Relaxed point defects in CdS2Hg2Se (I-4m2)

Each is one defect in a periodic cell, named by the atoms that it adds and removes. Nearby atoms may have rearranged, and its site needn't be the most stable one. Unless it was free, the lattice is the bulk crystal's, which may come from another functional.

One S vacancy (Cd9Hg18S17Se9, charge +2), relaxed in r2SCAN+rVV10:
53
Lattice="-6.3294 -6.3294 -8.9274 -6.3294 6.3294 -8.9274 6.3294 -6.3294 -8.9274" pbc="T T T"
Se -4.273 -6.423 -22.345
Hg -2.169 -6.345 -20.722
Hg -10.49 -2.093 -20.721
Hg -2.175 -2.086 -20.719
Hg -6.325 -6.308 -20.628
Hg -6.333 -2.13 -20.62
S -2.14 -8.486 -19.294
S -6.327 -4.222 -19.257
S -2.091 -4.22 -19.309
Cd -4.185 -4.222 -17.881
Cd -4.229 -8.413 -17.836
Cd 0.003 -4.227 -17.837
Cd -8.43 -0.035 -17.837
Cd -4.227 -0.033 -17.836
S -4.258 -6.315 -16.476
S -8.4 -2.134 -16.477
S -4.258 -2.131 -16.476
S 0 -6.302 -16.38
S -0.001 -2.153 -16.38
Hg -2.21 -6.245 -15.023
Hg -10.45 -2.191 -15.025
Hg -2.213 -2.186 -15.021
Hg -6.33 -2.05 -14.951
Hg -9.997 2.114 -14.564
Hg -2.664 2.115 -14.569
Se -6.329 -4.219 -13.467
Se -2.052 -8.348 -13.412
Se 2.049 -8.346 -13.412
Se -2.077 -4.22 -13.378
Se 2.077 -4.22 -13.378
Se -2.049 -0.086 -13.419
Se -6.326 0.018 -13.365
Hg -8.408 -4.217 -11.881
Hg -4.251 -4.222 -11.882
Hg -4.15 -0.022 -11.796
Hg 0 -4.219 -11.718
S -4.19 -6.285 -10.364
S 4.192 -6.28 -10.363
S -4.188 -2.161 -10.367
S -4.235 2.105 -10.383
S 0.001 -6.328 -10.335
S 0 -2.112 -10.337
Cd -6.328 -1.621 -9.269
Cd -6.329 5.831 -9.264
Cd -2.139 2.106 -8.955
Cd -2.1 -2.087 -8.908
S -2.092 -4.227 -7.554
S 2.088 -4.225 -7.554
S -2.071 0.012 -7.551
Hg -4.118 0.084 -6.096
Hg -0.003 -4.217 -6.046
Hg -0.001 -0.052 -6.022
Se -0.003 -2.129 -4.437

One S vacancy (Cd9Hg18S17Se9, charge -2), relaxed in r2SCAN+rVV10:
53
Lattice="-6.3294 -6.3294 -8.9274 -6.3294 6.3294 -8.9274 6.3294 -6.3294 -8.9274" pbc="T T T"
Hg -4.222 -8.326 -23.638
Se -4.248 -6.065 -22.349
Hg -6.247 -2.176 -20.803
Hg -2.26 -2.102 -20.777
Hg -2.183 -6.218 -20.732
S -2.168 -8.383 -19.352
S -6.332 -4.22 -19.177
S -2.1 -4.17 -19.196
Cd -0.098 -8.26 -17.835
Cd -4.205 0.005 -17.788
Cd -4.212 -4.226 -17.748
Cd -0.003 -4.217 -17.738
S -4.176 -6.372 -16.389
S -8.487 -2.076 -16.382
S -4.186 -2.098 -16.363
S 0.002 -6.266 -16.29
S -0.006 -2.177 -16.283
Hg -1.333 -9.824 -15.965
Hg -6.348 -2.032 -14.941
Hg 2.102 -6.606 -14.727
Hg -2.112 -6.447 -14.723
Hg -2.105 -1.844 -14.72
Se 2.108 -8.912 -13.555
Se -2.107 0.46 -13.549
Se -2.093 -8.706 -13.418
Se 2.121 -4.299 -13.386
Se -6.33 -4.219 -13.408
Se -2.116 -4.154 -13.384
Se -6.315 0.067 -13.355
Hg -0.084 0.063 -11.866
Hg -4.233 -4.194 -11.752
Hg -4.073 -0.001 -11.842
Hg -4.152 4.122 -11.797
Hg 0.003 -4.228 -11.727
Hg 4.233 -4.242 -11.747
S -4.156 -6.383 -10.421
S 0.051 -6.4 -10.373
S -0.048 -2.055 -10.375
S 4.291 -6.362 -10.292
S -4.289 -2.082 -10.29
S -4.236 2.063 -10.268
Cd -2.061 -6.305 -8.909
Cd -2.12 -2.124 -8.859
Cd 2.066 -2.142 -8.916
Cd -6.231 6.143 -8.906
Cd -2.123 2.115 -8.822
S -2.176 -4.222 -7.486
S 2.192 -4.224 -7.492
S -2.145 -0.018 -7.44
Hg -4.976 -4.93 -7.069
Hg 0.014 -4.212 -6.177
Hg 0.013 -0.07 -6.015
Se -0.015 -2.173 -4.428

One S vacancy (Cd9Hg18S17Se9, charge -1, atomic moments summing to 0.7 μB), relaxed in r2SCAN+rVV10:
53
Lattice="-6.3294 -6.3294 -8.9274 -6.3294 6.3294 -8.9274 6.3294 -6.3294 -8.9274" pbc="T T T"
Hg -4.189 -8.363 -23.657
Se -4.227 -6.095 -22.383
Hg -6.255 -2.166 -20.835
Hg -2.231 -2.098 -20.75
Hg -2.137 -6.235 -20.722
S -2.17 -8.411 -19.313
S -6.329 -4.219 -19.226
S -2.09 -4.182 -19.207
Cd -0.137 -8.295 -17.796
Cd -4.223 -4.212 -17.785
Cd -8.361 -0.01 -17.844
Cd -4.187 0.011 -17.807
Cd -0.002 -4.22 -17.721
S -4.181 -6.342 -16.405
S -8.48 -2.105 -16.405
S -4.182 -2.094 -16.391
S -0.008 -6.307 -16.283
S 0.005 -2.136 -16.283
Hg 1.416 -11.01 -15.847
Hg -1.406 -10.093 -15.832
Hg -6.34 -2.073 -14.983
Hg 2.13 -6.582 -14.74
Hg -2.144 -6.409 -14.729
Hg -2.131 -1.864 -14.738
Se 2.129 -8.886 -13.557
Se -2.131 0.438 -13.553
Se -2.108 -8.679 -13.456
Se 2.117 -4.302 -13.376
Se -6.329 -4.219 -13.404
Se -2.114 -4.145 -13.374
Se -6.311 0.026 -13.378
Hg -0.078 0.06 -11.901
Hg 4.236 -4.255 -11.755
Hg -4.235 -4.181 -11.756
Hg -4.099 -0.008 -11.816
Hg -4.198 4.132 -11.792
Hg 0.003 -4.222 -11.713
S -4.156 -6.357 -10.386
S 0.063 -6.405 -10.385
S -0.062 -2.042 -10.387
S 4.324 -6.351 -10.272
S -4.321 -2.092 -10.268
S -4.242 2.073 -10.28
Cd -2.138 -2.128 -8.876
Cd 2.033 -2.103 -8.918
Cd -2.108 2.099 -8.86
Cd -6.19 6.185 -8.867
S -2.188 -4.244 -7.498
S 2.195 -4.202 -7.503
S -2.149 -0.022 -7.464
Hg 0.009 -4.218 -6.114
Hg 0.008 -0.029 -6.054
Se -0.019 -2.136 -4.455

One Se vacancy (Cd9Hg18S18Se8, charge +2), relaxed in r2SCAN+rVV10:
53
Lattice="-6.3294 -6.3294 -8.9274 -6.3294 6.3294 -8.9274 6.3294 -6.3294 -8.9274" pbc="T T T"
Cd -6.323 -6.323 -26.734
Se -4.251 -6.287 -22.333
Hg -2.183 -6.28 -20.733
Hg -10.468 -2.151 -20.73
Hg -6.329 -2.069 -20.664
Hg -2.188 -2.147 -20.735
S -2.077 -8.394 -19.287
S -6.326 -4.222 -19.314
S -2.095 -4.216 -19.275
Cd -4.202 -8.422 -17.858
Cd -8.412 -4.224 -17.903
Cd -4.238 -4.218 -17.906
Cd -8.453 -0.024 -17.857
Cd 0.004 -8.455 -17.808
Cd -4.204 -0.028 -17.845
S -4.172 -6.3 -16.462
S 0.005 -6.326 -16.46
S -8.484 -2.145 -16.46
S 0.001 -2.126 -16.462
S 0.001 -10.554 -16.446
S -4.179 -2.149 -16.448
Hg -6.337 -1.688 -15.301
Hg -2.059 -6.407 -14.952
Hg -10.602 -2.035 -14.952
Hg 2.06 -6.402 -14.941
Hg -2.058 -2.036 -14.947
Se -2.131 -4.225 -13.458
Se 2.147 -4.218 -13.454
Se -2.072 -8.486 -13.405
Se 2.073 -8.49 -13.406
Se -2.072 0.045 -13.407
Se -6.325 -0.025 -13.346
Hg 0.007 -4.218 -11.843
Hg -4.137 0.046 -11.803
Hg 0.002 -0.039 -11.741
Hg -3.782 -4.213 -11.476
Hg 3.797 -4.223 -11.466
S -4.245 -6.372 -10.363
S 4.249 -6.378 -10.352
S -4.242 -2.063 -10.355
S 0.004 -6.298 -10.345
S -0.001 -2.142 -10.346
S -4.226 2.111 -10.345
Cd -2.121 -2.09 -8.917
Cd -6.326 2.103 -8.92
S -2.081 -4.227 -7.551
S 2.086 -4.223 -7.553
S -2.149 0.031 -7.523
Hg 0.009 -0.425 -6.376
Hg -4.183 -4.221 -6.109
Hg 4.185 -4.216 -6.108
Hg 0.004 -4.22 -6.017
Se 0.003 -2.089 -4.418

One Se vacancy (Cd9Hg18S18Se8, charge -2), loosely relaxed in r2SCAN+rVV10:
53
Lattice="-6.3294 -6.3294 -8.9274 -6.3294 6.3294 -8.9274 6.3294 -6.3294 -8.9274" pbc="T T T"
Se -4.156 -6.387 -22.317
Hg -6.299 -6.321 -20.731
Hg -6.351 -2.111 -20.733
Hg -2.021 -6.266 -20.613
S -2.062 -8.464 -19.322
S -6.324 -4.217 -19.267
S -2.14 -4.111 -19.238
Cd -4.167 -8.413 -17.891
Cd -8.476 -0.029 -17.888
Cd -4.139 -0.042 -17.884
Cd -4.235 -4.107 -17.757
S 0.082 -6.363 -16.475
S -4.166 -6.303 -16.487
S -8.477 -2.133 -16.462
S -0.08 -2.079 -16.474
S 0.008 -10.551 -16.434
S -4.44 -2.041 -16.327
Hg -2.043 -6.226 -15.009
Hg -2.26 -2.104 -15.035
Hg -2.096 -10.526 -14.921
Hg -5.939 -6.141 -14.48
Hg -6.819 -2.319 -14.362
Se -2.157 -8.375 -13.399
Se 2.138 -8.428 -13.38
Se -2.203 -4.171 -13.353
Se -2.126 -0.011 -13.377
Se -6.284 0.118 -13.377
Se 2.177 -4.262 -13.35
Hg -4.856 -4.621 -12.496
Hg -7.843 -3.915 -12.406
Hg -0.018 -4.21 -11.817
Hg 4.272 -8.247 -11.692
Hg -4.251 -0.211 -11.669
Hg -4.283 4.161 -11.688
S 4.236 -6.026 -10.501
S -4.21 -2.428 -10.494
S -4.247 -6.298 -10.403
S 0.013 -6.325 -10.351
S -0.006 -2.109 -10.343
S -4.167 2.003 -10.31
Cd -6.259 -2.144 -9
Cd -2.182 -2.07 -8.944
Cd -6.318 2.11 -8.925
Cd -2.076 2.015 -8.824
S -2.143 -4.231 -7.572
S 2.166 -4.216 -7.582
S -1.889 -0.06 -7.389
Hg 0.016 -4.226 -6.196
Hg -4.088 0.007 -6.101
Hg -4.29 4.133 -6.078
Hg -4.216 -4.24 -5.996
Se -0.017 -2.241 -4.457
Cd -0.04 0.033 -0.069

One Hg vacancy (Cd9Hg17S18Se9, charge -2), relaxed in r2SCAN+rVV10:
53
Lattice="-6.3294 -6.3294 -8.9274 -6.3294 6.3294 -8.9274 6.3294 -6.3294 -8.9274" pbc="T T T"
Se -4.515 -6.331 -22.158
Hg -2.275 -6.318 -20.841
Hg -10.495 -2.132 -20.721
Hg -2.169 -2.126 -20.719
Hg -6.335 -2.283 -20.574
S -6.333 -4.478 -19.419
S -2.12 -8.408 -19.286
S -2.115 -4.242 -19.285
Cd -8.342 -4.236 -17.934
Cd -4.322 -4.235 -17.937
Cd -0.003 -4.21 -17.85
Cd -8.42 -0.006 -17.858
Cd -4.243 -0.007 -17.86
Cd -0.01 -8.458 -17.847
Cd 0.001 -0.002 -17.818
S -4.211 -6.329 -16.465
S -0.004 -6.334 -16.459
S -8.446 -2.137 -16.471
S -4.204 -2.136 -16.473
S -0.002 -10.549 -16.428
S 0.009 -2.119 -16.432
Hg -6.329 -6.326 -14.998
Hg -2.122 -6.321 -14.951
Hg -6.32 -2.091 -14.984
Hg -10.494 -1.963 -14.884
Hg -2.132 -1.954 -14.902
Hg -10.499 1.955 -14.895
Hg -2.159 1.954 -14.902
Se -2.073 -8.464 -13.422
Se 2.065 -8.46 -13.42
Se -6.335 -4.221 -13.393
Se -2.067 -4.194 -13.412
Se 2.057 -4.202 -13.407
Se -6.32 0 -13.37
Se -1.827 0 -13.236
Hg -4.04 -0.002 -11.888
Hg -4.168 -4.194 -11.798
Hg 4.159 -4.189 -11.79
Hg -0.009 -4.061 -11.616
S -0.011 -1.86 -10.484
S -4.222 -6.329 -10.362
S -0.004 -6.341 -10.41
S 4.222 -6.327 -10.358
S -4.221 -2.09 -10.353
S -4.217 2.086 -10.356
Cd -2.021 -2.096 -9
Cd 2.007 -2.09 -9.008
S 2.115 -4.201 -7.555
S -2.117 -4.205 -7.547
S -2.122 -0.001 -7.537
Hg 0.005 -4.231 -6.054
Hg -4.211 0.006 -6.03
Se -0.003 -2.107 -4.465

One Cd vacancy (Cd8Hg18S18Se9, charge -2), relaxed in r2SCAN+rVV10:
53
Lattice="-6.3294 -6.3294 -8.9274 -6.3294 6.3294 -8.9274 6.3294 -6.3294 -8.9274" pbc="T T T"
Se -4.199 -6.331 -22.364
Hg -6.333 -6.324 -20.769
Hg -6.331 -2.103 -20.766
Hg -2.122 -6.326 -20.681
Hg -10.541 -1.955 -20.597
Hg -2.113 -1.965 -20.599
S -2.105 -8.45 -19.276
S -6.331 -4.222 -19.286
S -2.108 -4.208 -19.279
Cd 0.006 -8.512 -17.791
Cd -8.447 -4.207 -17.837
Cd -4.216 -4.211 -17.836
Cd -0.002 -4.153 -17.789
S 0.007 -10.773 -16.7
S 0.003 -1.904 -16.684
S -0.001 -6.335 -16.461
S -4.224 -6.335 -16.437
S -8.451 -2.103 -16.435
S -4.209 -2.107 -16.435
Hg -1.906 -10.569 -15.123
Hg 1.907 -10.571 -15.106
Hg -1.907 -2.077 -15.1
Hg 1.911 -2.095 -15.096
Hg -6.328 -2.12 -14.979
Hg -2.092 -6.331 -14.913
Se -2.152 -8.515 -13.427
Se 2.151 -8.51 -13.422
Se -6.33 -4.201 -13.352
Se -2.151 -4.153 -13.423
Se 2.159 -4.16 -13.41
Se -6.332 0.001 -13.392
Se -2.134 0.009 -13.44
Hg 0.001 -4.222 -11.836
Hg -4.214 0.012 -11.757
Hg -4.211 -4.355 -11.668
Hg 4.226 -4.363 -11.65
S -0.008 -6.331 -10.368
S -4.219 -2.115 -10.357
S -0.001 -2.105 -10.361
S -4.225 2.129 -10.353
S -4.357 -6.321 -10.174
S 4.351 -6.337 -10.165
Cd -2.159 -6.329 -8.958
Cd 2.143 -6.338 -8.966
Cd -2.115 -2.123 -8.91
Cd 2.112 -2.125 -8.91
S -2.118 -4.228 -7.508
S 2.119 -4.235 -7.515
S -2.11 -0.002 -7.511
Hg 0.003 -4.203 -6.051
Hg -4.242 0.002 -5.988
Hg -0.004 0.005 -5.981
Se 0.001 -2.127 -4.428

One interstitial S atom (Cd9Hg18S19Se9, charge -2), relaxed in r2SCAN+rVV10:
55
Lattice="-6.3294 -6.3294 -8.9274 -6.3294 6.3294 -8.9274 6.3294 -6.3294 -8.9274" pbc="T T T"
Se -4.227 -6.352 -22.341
Hg -2.11 -10.546 -20.754
Hg -2.116 -6.373 -20.727
Hg -10.543 -2.108 -20.721
Hg -6.332 -2.112 -20.721
Hg -2.109 -2.065 -20.733
S -2.115 -4.218 -19.525
S -2.114 -8.466 -19.287
S -6.317 -4.221 -19.313
Cd -4.184 -4.215 -17.815
Cd -0.04 -4.221 -17.823
Cd -8.437 -0.011 -17.838
S -4.434 -6.472 -16.509
S 0.21 -6.475 -16.513
S -8.442 -2.14 -16.488
S -4.435 -1.964 -16.51
S 0.214 -1.971 -16.515
S 0 -10.551 -16.435
S -2.11 -4.219 -16.341
Hg -10.515 -2.126 -14.993
Hg -6.369 -2.119 -14.991
Hg -2.109 -10.548 -14.945
Hg -2.111 -6.253 -14.941
Hg -2.107 -2.188 -14.944
Se -2.109 -8.378 -13.461
Se -2.11 -0.067 -13.464
Se 2.102 -8.413 -13.412
Se -6.32 -4.218 -13.39
Se 2.095 -4.218 -13.387
Se -6.325 -0.021 -13.405
Se -2.1 -4.222 -13.049
Hg -4.213 0.003 -11.792
Hg -0.005 0.005 -11.798
Hg -4.257 -4.219 -11.673
Hg 0.04 -4.217 -11.661
S 4.222 -6.304 -10.365
S -4.233 2.11 -10.386
S -4.211 -6.367 -10.338
S -0.004 -6.369 -10.337
S -4.214 -2.074 -10.337
S -0.008 -2.069 -10.337
Cd -2.111 2.108 -8.976
Cd -6.32 -6.278 -8.945
Cd 2.106 -6.276 -8.946
Cd -6.324 -2.164 -8.945
Cd 2.099 -2.161 -8.942
Cd -2.111 -2.098 -8.909
S -2.115 0.027 -7.556
S -2.108 -4.221 -7.522
S 2.112 -4.22 -7.507
Hg -4.192 0.025 -6.064
Hg -0.038 0.018 -6.063
Hg -4.222 -4.214 -6.014
Hg 0.006 -4.219 -6.013
Se 0.008 -2.088 -4.483

One interstitial S atom (Cd9Hg18S19Se9, charge -1, atomic moments summing to 0.7 μB), loosely relaxed in r2SCAN+rVV10:
55
Lattice="-6.3294 -6.3294 -8.9274 -6.3294 6.3294 -8.9274 6.3294 -6.3294 -8.9274" pbc="T T T"
Se -4.183 -6.321 -22.286
Hg -2.11 -10.538 -20.74
Hg -6.312 -6.32 -20.706
Hg -6.308 -2.122 -20.7
Hg -2.11 -6.326 -20.608
Hg -2.11 -2.096 -20.62
S -2.114 -8.476 -19.266
S -6.309 -4.224 -19.28
S -2.113 -4.21 -19.298
Cd -4.253 -4.223 -17.701
Cd 0.029 -4.227 -17.703
S 0.031 -10.551 -16.45
S -4.407 -6.511 -16.483
S 0.185 -6.516 -16.486
S -8.438 -2.106 -16.516
S -4.412 -1.929 -16.498
S 0.191 -1.934 -16.5
S -2.111 -4.22 -16.181
Hg -2.108 -10.544 -15.048
Hg -10.493 -2.037 -14.997
Hg -6.385 -2.04 -14.995
Hg -2.11 -2.021 -14.962
Hg -2.11 -6.405 -14.936
Se -6.392 -4.222 -13.49
Se 2.17 -4.216 -13.488
Se -2.11 -8.468 -13.416
Se 2.142 -8.446 -13.362
Se -6.365 0.007 -13.357
Se -2.111 0.026 -13.422
Se -2.11 -4.213 -13.166
Hg -4.358 -4.228 -11.842
Hg 0.136 -4.221 -11.84
Hg -4.237 0.01 -11.774
Hg -4.241 4.211 -11.775
S -4.183 -6.313 -10.41
S -0.03 -6.312 -10.414
S -4.188 -2.135 -10.416
S -0.032 -2.131 -10.413
S -4.242 2.108 -10.351
S 4.221 -6.283 -10.344
Cd -6.274 -6.261 -8.992
Cd 2.058 -6.257 -8.991
Cd -6.276 -2.179 -8.991
Cd 2.052 -2.176 -8.983
Cd -2.11 2.109 -8.959
Cd -2.104 -6.309 -8.942
Cd -2.111 -2.134 -8.947
S -2.114 -0.011 -7.591
S -2.109 -4.221 -7.521
S 2.079 -4.221 -7.519
Hg -4.164 -0.06 -6.065
Hg -0.064 -0.066 -6.069
Hg -4.217 -4.217 -6.012
Hg -0.003 -4.221 -6.01
Se -0.034 -2.118 -4.435

One interstitial Se atom (Cd9Hg18S18Se10, charge -2), relaxed in r2SCAN+rVV10:
55
Lattice="-6.3294 -6.3294 -8.9274 -6.3294 6.3294 -8.9274 6.3294 -6.3294 -8.9274" pbc="T T T"
Se -4.216 -6.361 -22.348
Hg -2.108 -10.546 -20.749
Hg -2.115 -6.367 -20.716
Hg -10.57 -2.08 -20.729
Hg -6.306 -2.082 -20.729
Hg -2.108 -2.073 -20.723
S -2.115 -4.218 -19.516
S -6.342 -4.22 -19.356
S -2.114 -8.466 -19.287
Cd -4.264 -4.219 -17.845
Cd -8.437 -0.014 -17.83
S -4.46 -6.476 -16.52
S 0.233 -6.48 -16.525
S -8.441 -2.148 -16.495
S -4.455 -1.964 -16.523
S 0.234 -1.966 -16.525
S 0.016 -10.55 -16.442
Se -2.11 -4.225 -16.32
Hg -2.11 -10.547 -15.017
Hg -10.51 -2.138 -14.998
Hg -6.371 -2.131 -14.998
Hg -2.113 -6.302 -14.855
Hg -2.106 -2.142 -14.862
Se -2.11 -8.433 -13.442
Se 2.114 -8.404 -13.42
Se -6.323 -4.218 -13.387
Se 2.103 -4.217 -13.381
Se -6.336 -0.031 -13.414
Se -2.112 -0.011 -13.447
Se -2.105 -4.22 -12.994
Hg -4.239 -0.024 -11.801
Hg 0.019 -0.022 -11.806
Hg -4.277 -4.219 -11.664
Hg 0.059 -4.217 -11.647
S 4.223 -6.304 -10.364
S -4.209 2.111 -10.429
S -4.207 -6.365 -10.332
S -0.006 -6.369 -10.328
S -4.21 -2.074 -10.334
S -0.011 -2.067 -10.33
Cd -6.324 -2.163 -8.951
Cd -2.111 2.108 -8.988
Cd -6.319 -6.279 -8.949
Cd 2.11 -6.28 -8.949
Cd 2.099 -2.158 -8.945
Cd -2.111 -2.093 -8.903
Cd -6.289 2.108 -8.922
S -2.115 0.036 -7.564
S -2.107 -4.22 -7.522
S 2.094 -4.221 -7.516
Hg -4.188 0.038 -6.07
Hg -0.044 0.031 -6.069
Hg -4.214 -4.214 -6.002
Hg -0.001 -4.22 -6.001
Se -0.003 -2.079 -4.492

One interstitial Se atom (Cd9Hg18S18Se10, charge -1, atomic moments summing to 0.7 μB), loosely relaxed in r2SCAN+rVV10:
55
Lattice="-6.3294 -6.3294 -8.9274 -6.3294 6.3294 -8.9274 6.3294 -6.3294 -8.9274" pbc="T T T"
Se -4.177 -6.322 -22.287
Hg -2.106 -10.537 -20.729
Hg -6.292 -6.337 -20.699
Hg -6.281 -2.111 -20.69
Hg -2.108 -6.307 -20.598
Hg -2.112 -2.12 -20.607
S -2.114 -8.472 -19.27
S -6.313 -4.226 -19.288
S -2.113 -4.213 -19.262
Cd -4.297 -4.221 -17.698
Cd 0.069 -4.228 -17.696
S 0.049 -10.552 -16.463
S -4.412 -6.523 -16.486
S 0.186 -6.53 -16.488
S -8.43 -2.096 -16.543
S -4.41 -1.911 -16.507
S 0.201 -1.92 -16.5
Se -2.115 -4.218 -16.064
Hg -2.111 -10.542 -15.148
Hg -10.473 -2.022 -15.017
Hg -6.38 -2.04 -15.015
Hg -2.095 -1.931 -14.876
Hg -2.113 -6.489 -14.841
Se -6.416 -4.226 -13.517
Se 2.2 -4.212 -13.515
Se -2.11 -8.553 -13.379
Se 2.15 -8.437 -13.366
Se -6.374 -0.003 -13.363
Se -2.115 0.112 -13.386
Se -2.107 -4.208 -13.078
Hg -4.406 -4.233 -11.872
Hg 0.191 -4.221 -11.868
Hg -4.268 -0.007 -11.762
Hg -4.267 4.223 -11.766
S -4.189 -6.305 -10.42
S -0.03 -6.302 -10.428
S 4.219 -6.286 -10.351
S -4.193 -2.148 -10.429
S -0.03 -2.141 -10.425
S -4.242 2.107 -10.36
Cd -6.277 -6.265 -9.004
Cd -2.106 -6.297 -8.966
Cd 2.053 -6.256 -9.007
Cd -6.273 -2.176 -9.002
Cd 2.049 -2.17 -8.997
Cd -2.113 -2.147 -8.971
Cd -2.112 2.11 -8.966
S -2.118 -0.02 -7.62
S -2.11 -4.222 -7.527
S 2.057 -4.218 -7.534
Hg -4.16 -0.062 -6.085
Hg -0.076 -0.078 -6.094
Hg -4.207 -4.214 -6.003
Hg -0.014 -4.222 -6
Se -0.044 -2.114 -4.438

One interstitial Hg atom (Cd9Hg19S18Se9, charge +2), relaxed in r2SCAN+rVV10:
55
Lattice="-6.3294 -6.3294 -8.9274 -6.3294 6.3294 -8.9274 6.3294 -6.3294 -8.9274" pbc="T T T"
Se -4.238 -6.183 -22.349
Hg -2.109 -6.265 -20.737
Hg -2.119 -2.11 -20.728
Hg -6.267 -6.233 -20.645
S -2.113 -8.439 -19.407
S -2.111 -4.188 -19.266
S -6.396 -4.113 -19.33
Cd -4.305 -4.222 -17.958
Cd -8.438 -4.157 -17.826
Cd -8.441 -0.068 -17.822
S 0.058 -10.544 -16.597
S -4.279 -6.34 -16.595
S 0.064 -6.339 -16.598
S -4.452 -2.112 -16.5
S 0.228 -2.114 -16.498
S -8.436 -2.115 -16.359
Hg -2.112 -2.112 -16.376
Hg -2.114 -10.398 -15.346
Hg -2.105 -6.461 -15.346
Hg -10.292 -2.111 -14.593
Hg -6.577 -2.107 -14.588
Se -2.118 -8.435 -13.579
Se 2.138 -8.438 -13.463
Se -2.111 -4.583 -13.353
Se -6.31 -4.366 -13.417
Se 2.085 -4.365 -13.417
Hg -2.109 -2.113 -13.447
Se -6.306 0.15 -13.419
Se -2.109 0.357 -13.363
Hg -4.22 -8.435 -11.965
Hg -0.019 -8.436 -11.965
Hg 4.216 -4.28 -11.808
Hg -4.283 -4.313 -11.708
Hg 0.057 -4.31 -11.705
Hg -4.274 0.095 -11.713
S -4.203 -2.11 -10.477
S -0.023 -2.107 -10.475
S -4.154 -6.437 -10.4
S -0.069 -6.436 -10.4
S -4.151 2.218 -10.403
S 4.218 -6.362 -10.341
Cd -6.329 -2.111 -9.075
Cd 2.103 -2.111 -9.074
Cd -6.248 -6.333 -9.03
Cd 2.025 -6.331 -9.031
Cd -2.114 -2.111 -9.022
Cd -6.244 2.109 -9.033
S 2.046 -4.214 -7.67
S -2.112 -4.218 -7.644
S -2.11 -0.008 -7.644
Hg -4.185 -4.141 -6.176
Hg -0.04 -4.141 -6.176
Hg -4.178 -0.068 -6.173
Hg -0.037 -0.067 -6.175
Se -0.042 -2.107 -4.537

One interstitial Cd atom (Cd10Hg18S18Se9, charge +2), loosely relaxed in r2SCAN+rVV10:
55
Lattice="-6.3294 -6.3294 -8.9274 -6.3294 6.3294 -8.9274 6.3294 -6.3294 -8.9274" pbc="T T T"
Se -4.302 -6.324 -22.389
Hg -2.209 -6.315 -20.803
Hg -6.449 -2.124 -20.822
Hg -2.202 -2.117 -20.793
S -6.371 -4.216 -19.381
S -2.109 -4.221 -19.369
S -2.095 -8.36 -19.271
Cd -4.254 -4.218 -18.046
Cd -4.172 -8.333 -17.775
Cd -4.173 -0.085 -17.785
S -8.465 -2.129 -16.601
S 0.079 -10.558 -16.514
S 0.14 -6.305 -16.519
S 0.146 -2.16 -16.521
S -4.14 -6.202 -16.369
S -4.138 -2.222 -16.386
Hg -2.027 -10.546 -15.146
Hg -6.474 -1.971 -15.103
Hg -10.398 -2.098 -14.97
Hg -1.543 -6.381 -14.74
Cd -4.088 -4.202 -14.738
Hg -1.518 -2.049 -14.729
Se -2.234 -8.506 -13.468
Se 2.036 -8.444 -13.459
Se -6.403 0.025 -13.469
Se -2.248 0.064 -13.47
Se -6.452 -4.202 -13.439
Se 2.134 -4.223 -13.412
Se -1.977 -4.221 -13.209
Hg -0.134 0.029 -11.897
Hg -4.377 -0.002 -11.809
Hg -4.365 4.216 -11.818
Hg -4.482 -4.223 -11.561
Hg 3.998 -4.212 -11.531
Hg 0.368 -4.209 -11.437
S -4.208 -6.38 -10.377
S -4.203 -2.066 -10.372
S -4.265 2.107 -10.435
S 0.07 -6.424 -10.35
S 4.237 -6.399 -10.345
S 0.072 -2 -10.344
Cd -2.145 2.096 -9.052
Cd -2.078 -6.299 -8.986
Cd -2.072 -2.146 -8.977
Cd -6.371 2.098 -9.002
Cd -6.312 -2.107 -8.926
Cd -6.312 6.307 -8.923
S -2.127 0.006 -7.657
S -2.062 -4.227 -7.583
S 2.138 -4.213 -7.622
Hg -4.12 -4.214 -6.091
Hg 0.077 -4.216 -6.131
Hg -0.151 -0.11 -6.13
Hg -4.081 -0.011 -6.049
Se -0.071 -2.138 -4.537

S in place of one Hg atom (Cd9Hg17S19Se9, charge +2), relaxed in r2SCAN+rVV10:
54
Lattice="-6.3294 -6.3294 -8.9274 -6.3294 6.3294 -8.9274 6.3294 -6.3294 -8.9274" pbc="T T T"
Se -4.076 -6.309 -22.263
Hg -2.064 -10.57 -20.653
Hg -2.065 -2.108 -20.665
S -6.328 -6.263 -20.48
S -2.051 -8.438 -19.277
S -6.324 -4.518 -19.339
S -2.063 -4.226 -19.265
Cd 0.006 -8.443 -17.767
Cd -4.081 -8.342 -17.811
Cd -4.097 -4.285 -17.794
Cd 0.002 -4.238 -17.77
Cd 0.002 -0.006 -17.833
S -8.433 -2.132 -16.497
S -4.226 -2.135 -16.497
S 0 -10.576 -16.421
S -4.229 -6.323 -16.369
S -0.001 -6.34 -16.378
S -0.001 -2.105 -16.425
Hg -6.328 -2.147 -15.031
Hg -10.551 -1.992 -14.997
Hg -2.109 -1.988 -14.996
Hg -2.102 -6.302 -14.892
Se -6.338 0.012 -13.526
Se -2.208 -8.516 -13.444
Se 2.213 -8.523 -13.447
Se -6.332 -4.18 -13.391
Se -2.184 -4.13 -13.399
Se 2.183 -4.136 -13.403
Se -2.257 0.025 -13.339
Hg 0.005 -8.372 -12.108
Hg -0.001 -4.652 -12.117
Hg -4.386 0.006 -11.751
Hg -4.273 -4.241 -11.725
Hg -8.28 0.003 -11.738
Hg -4.261 4.215 -11.736
S 0.004 -6.465 -10.38
S -4.273 -2.104 -10.355
S 0.002 -1.618 -10.421
S -4.234 -6.345 -10.346
S 4.236 -6.343 -10.343
S -4.262 2.099 -10.337
Cd -2.117 -6.351 -8.967
Cd 2.121 -6.351 -8.96
Cd -2.243 -2.011 -8.889
Cd -2.226 2.047 -8.866
S -2.073 -4.195 -7.645
S 2.071 -4.194 -7.641
S -2.099 0.006 -7.443
Hg -4.166 -4.322 -6.123
Hg 4.167 -4.31 -6.121
Hg -0.004 -4.169 -6.132
Hg -4.23 0.019 -5.967
Hg -0.001 -0.004 -5.927
Se 0.003 -2.162 -4.469
